Relaxed surfaces of BaMn2Sb2 (I4/mmm)

Miller indices refer to the conventional cell with roughly a = 4.5 Å, c = 12.9 Å. A slab's termination, or an adsorbate's site, needn't be the most stable one. Unless it was free, the lattice is the bulk crystal's, which may come from another functional.

A (001) slab (6 Ba, 12 Mn and 12 Sb atoms), relaxed in r2SCAN+rVV10:
30
Lattice="6.2161 0 0 0 6.2161 0 0 0 37.1963" pbc="T T F"
Ba 0 0 8.507
Sb 3.108 0 9.802
Sb 0 3.108 9.803
Mn 1.579 1.579 11.453
Mn 4.636 1.579 11.452
Mn 1.58 4.637 11.452
Mn 4.637 4.637 11.453
Sb 0 0 13.053
Sb 3.108 3.108 13.124
Ba 3.108 0 15.029
Ba 0 3.108 15.031
Sb 0 0 16.957
Sb 3.108 3.108 16.976
Mn 1.55 1.554 18.598
Mn 4.667 1.554 18.598
Mn 1.55 4.662 18.598
Mn 4.666 4.662 18.598
Sb 3.108 0 20.221
Sb 0 3.108 20.239
Ba 0 0 22.165
Ba 3.108 3.108 22.168
Sb 3.108 0 24.072
Sb 0 3.108 24.143
Mn 1.579 1.529 25.744
Mn 4.636 1.529 25.744
Mn 1.58 4.687 25.744
Mn 4.637 4.687 25.744
Sb 0 0 27.393
Sb 3.108 3.108 27.394
Ba 0 3.108 28.689

A (105) slab (10 Ba, 20 Mn and 20 Sb atoms), relaxed in r2SCAN+rVV10:
50
Lattice="8.7909 0 0 -2.1977 13.1003 0 0 0 27.765" pbc="T T F"
Ba 0 0.543 8.162
Sb 2.239 3.018 8.257
Sb 6.553 3.02 8.257
Mn 2.2 5.601 8.85
Mn 6.592 5.603 8.852
Mn 0 3.926 9.648
Mn 4.395 3.904 9.668
Sb 0.001 6.739 9.812
Sb 4.395 6.726 9.833
Sb -0.011 12.234 10.503
Sb 4.407 12.234 10.503
Ba 2.203 9.432 10.61
Ba 6.586 9.399 10.677
Mn 2.214 1.958 10.784
Mn 6.577 1.959 10.783
Mn -0.001 0.063 11.922
Mn 4.396 0.069 11.852
Sb 0 2.782 12.207
Sb 4.396 2.784 12.219
Ba 2.199 5.69 12.708
Ba 6.594 5.675 12.715
Mn 4.408 11.343 13.133
Mn -0.012 11.351 13.132
Sb 0.007 8.597 13.272
Sb 4.391 8.594 13.316
Sb 2.203 12.271 14.449
Sb 6.588 12.268 14.493
Mn 2.186 9.522 14.632
Mn 6.607 9.514 14.633
Ba 2.198 2.089 15.051
Ba 6.594 2.075 15.058
Sb 4.396 4.981 15.546
Sb 0.001 4.983 15.559
Mn 0.002 7.702 15.843
Mn 4.396 7.695 15.913
Mn 2.215 5.805 16.982
Mn 6.577 5.806 16.981
Ba 0.008 11.465 17.088
Ba 4.391 11.432 17.155
Sb 2.188 8.631 17.262
Sb 6.606 8.63 17.261
Sb 4.397 1.037 17.932
Sb 0 1.023 17.953
Mn 0 3.835 18.117
Mn 4.396 3.859 18.096
Mn 2.199 2.156 18.918
Mn 6.593 2.16 18.918
Sb 2.238 4.74 19.506
Sb 6.553 4.744 19.506
Ba 0.001 7.219 19.601
